Relaxed structures from a DFT study of interstitial H at the Σ3 (112)[1-10] symmetric tilt grain boundary in CsCl-type IrAl

They can include metastable forms and reference structures, such as a clean host or a free molecule. Learned potentials proposed many of the starting structures, and made any amorphous part.

A slab (Al80HIr80), relaxed in r2SCAN with the first 24 atoms held:
161
Lattice="8.4672 5.1851 0 -8.4672 5.1851 0 0 0 36.31" pbc="T T F"
Al -0.002 0.932 17.431
Ir -4.236 3.514 17.407
Ir -0.002 3.514 17.407
Ir 4.231 3.514 17.407
Al -4.236 6.117 17.431
Al -0.002 6.117 17.431
Al 4.231 6.117 17.431
Ir -0.002 8.699 17.407
Ir -2.119 1.817 18.763
Ir 2.114 1.817 18.763
Al -6.353 4.407 18.77
Al -2.119 4.407 18.77
Al 2.114 4.407 18.77
Al 6.348 4.407 18.77
Ir -2.119 7.002 18.763
Ir 2.114 7.002 18.763
Al -0.002 0.924 20.101
Ir -4.236 3.503 20.126
Ir -0.002 3.503 20.126
Ir 4.231 3.503 20.126
Al -4.236 6.109 20.101
Al -0.002 6.109 20.101
Al 4.231 6.109 20.101
Ir -0.002 8.688 20.126
H 3.365 2.156 6.051
Al -6.448 5.908 6.509
Al -2.074 5.951 6.496
Al 2.123 5.951 6.503
Al 6.356 5.971 6.499
Ir -2.121 3.368 6.647
Ir 2.106 8.548 6.646
Ir -2.096 8.572 6.648
Ir 2.167 3.346 6.662
Al -4.241 4.286 7.485
Al 0.002 4.293 7.479
Al 4.258 4.317 7.533
Al -0.005 9.476 7.519
Ir -4.207 6.822 7.633
Ir -0.008 1.664 7.688
Ir 0.006 6.835 7.675
Ir 4.231 6.841 7.676
Al -2.129 2.581 8.924
Al 2.116 2.566 8.934
Al -2.116 7.759 8.918
Al 2.117 7.755 8.924
Ir -6.346 5.173 8.961
Ir -2.131 5.177 8.957
Ir 2.11 5.158 8.957
Ir 6.349 5.173 8.966
Al -0.002 0.878 10.078
Ir 4.229 3.468 10.148
Al -4.235 6.061 10.074
Al -0.006 6.06 10.069
Al 4.228 6.062 10.072
Ir -4.24 3.476 10.154
Ir -0.01 3.478 10.153
Ir -0.002 8.661 10.154
Al -2.122 4.333 11.348
Al 2.111 4.331 11.349
Ir -2.123 1.737 11.371
Ir 2.113 1.737 11.372
Al -6.354 4.33 11.352
Al 6.347 4.332 11.35
Ir -2.121 6.923 11.37
Ir 2.112 6.919 11.369
Ir -0.004 0.031 12.587
Al -4.238 2.619 12.552
Al -0.005 2.621 12.552
Al 4.231 2.619 12.554
Ir -4.238 5.215 12.588
Ir -0.005 5.216 12.586
Ir 4.229 5.214 12.585
Al -0.003 7.804 12.553
Ir -2.121 3.487 13.797
Ir 2.113 3.486 13.796
Al -6.354 6.076 13.804
Al -2.12 6.077 13.803
Al 2.113 6.076 13.802
Al 6.346 6.077 13.803
Ir -2.12 8.672 13.797
Ir 2.113 8.671 13.798
Ir -0.004 1.771 14.999
Al -4.237 4.363 15.018
Al -0.004 4.362 15.017
Al 4.23 4.363 15.018
Ir -4.237 6.956 14.999
Ir -0.003 6.955 14.998
Ir 4.23 6.955 14.999
Al -0.003 9.548 15.018
Ir -6.353 5.231 16.248
Ir -2.12 5.231 16.248
Ir 2.114 5.231 16.247
Ir 6.347 5.231 16.248
Al -2.12 2.633 16.272
Al 2.114 2.633 16.272
Al -2.119 7.818 16.272
Al 2.114 7.818 16.272
Al -2.119 2.627 21.269
Al 2.114 2.627 21.269
Ir -6.353 5.228 21.278
Ir -2.119 5.228 21.278
Ir 2.114 5.228 21.278
Ir 6.348 5.228 21.278
Al -2.119 7.812 21.269
Al 2.114 7.812 21.269
Ir -0.003 1.754 22.534
Al -4.237 4.35 22.512
Al -0.003 4.35 22.512
Al 4.23 4.35 22.512
Ir -4.237 6.939 22.534
Ir -0.004 6.939 22.534
Ir 4.23 6.939 22.534
Al -0.004 9.535 22.512
Ir -2.121 3.487 23.723
Ir 2.112 3.487 23.723
Al -6.354 6.07 23.748
Al -2.12 6.07 23.748
Al 2.114 6.07 23.748
Al 6.347 6.07 23.748
Ir -2.121 8.672 23.723
Ir 2.112 8.672 23.723
Ir -4.238 5.186 24.944
Ir -0.004 5.186 24.944
Ir 4.229 5.186 24.944
Ir 8.463 5.186 24.945
Al -4.237 2.6 24.966
Al -0.003 2.6 24.966
Al 4.23 2.6 24.966
Al -0.003 7.785 24.966
Ir -2.121 1.741 26.157
Ir 2.113 1.741 26.157
Al -6.354 4.329 26.24
Al -2.12 4.329 26.24
Al 2.113 4.329 26.24
Al 6.347 4.329 26.24
Ir -2.121 6.926 26.157
Ir 2.113 6.926 26.157
Al -0.003 0.839 27.389
Ir -4.237 3.436 27.351
Ir -0.004 3.436 27.351
Ir 4.23 3.436 27.351
Al -4.236 6.024 27.389
Al -0.003 6.024 27.389
Al 4.231 6.024 27.389
Ir -0.004 8.621 27.351
Ir -6.35 5.107 28.639
Ir -2.116 5.107 28.639
Ir 2.117 5.107 28.639
Ir 6.351 5.107 28.639
Al -2.119 2.563 28.804
Al 2.115 2.563 28.804
Al -2.119 7.748 28.804
Al 2.115 7.748 28.804
Ir -0.001 1.633 29.66
Ir -4.234 6.818 29.66
Ir -0.001 6.818 29.66
Ir 4.233 6.818 29.66
Al -4.233 4.229 29.813
Al 0.001 4.229 29.813
Al 4.234 4.229 29.813
Al 0.001 9.414 29.813
